Trigonal Hf3Bi2 from first principles

This crystal was derived from Ti3Bi2 (R-3m; itself a constructed crystal) by replacing Ti by Hf.

We optimised the atoms and lattice with plane-wave r2SCAN in our DFT code, keeping the symmetry. For comparison we relaxed it with the hybrid HSE06 (our DFT code), PBEsol (our DFT code) and the machine-learned potential PET-OMat-S.

Computing times, on virtual CPUs of a shared AMD EPYC server
Method | k-points | One run
r2SCAN (our DFT code) | 6×6×6 | 75 s on 1 CPU
r2SCAN (VASP) | 6×6×6 | not given
PBEsol (our DFT code) | 6×6×6 | 54 s on 1 CPU
r2SCAN+rVV10 (our DFT code) | 6×6×6 | 58 s on 1 CPU
OFR2 (VASP) | 6×6×6 | not given
HSE06 (our DFT code) | 6×6×6 | 44 s on 16 CPUs
PET-OMat-S | n/a | under 1 s on 1 CPU
One run is the wall time to compute the 10-atom cell from scratch, at fixed geometry with those k-points, plus any analysis of its bands, orbitals and charges, which differs between methods.

HSE06 tends to make a metal's bands too wide and its moments too large, so a GGA is often nearer to measurement. The density of states is a broadened average over interpolated bands, and can be 20% or more from the value at the Fermi level itself.

Trigonal, R-3m (No. 166, hexagonal axes), with a = 6.293 Å, c = 21.913 Å
Hf 18h (0.5022, 0.0045, 0.1116)
Bi 6c (0, 0, 0.0984), 6c (0, 0, 0.3329)

At 0 K, r2SCAN finds no imaginary vibration at the zone centre.

Property | r2SCAN | HSE06 | PBEsol | PET-OMat-S
Formation energy (eV/atom) | −0.142 | −0.149 | −0.155 | −0.093
Volume per atom (Å³) | 25.05 | 25.08 | 24.30 | 25.65
Bulk modulus (GPa) | n/a | n/a | 86 | 78
Density of states at E_F (states/eV per atom) | 0.57 | 0.45 | 0.55 | n/a
Shear modulus (GPa) | n/a | n/a | 42 | 38
Debye temperature from elasticity (K) | n/a | n/a | 205 | 198
Highest phonon at Γ (cm⁻¹) | 157 | n/a | 162 | 153

It has no band gap in r2SCAN, and the states at the Fermi level are mainly Hf d. It has none in HSE06 either.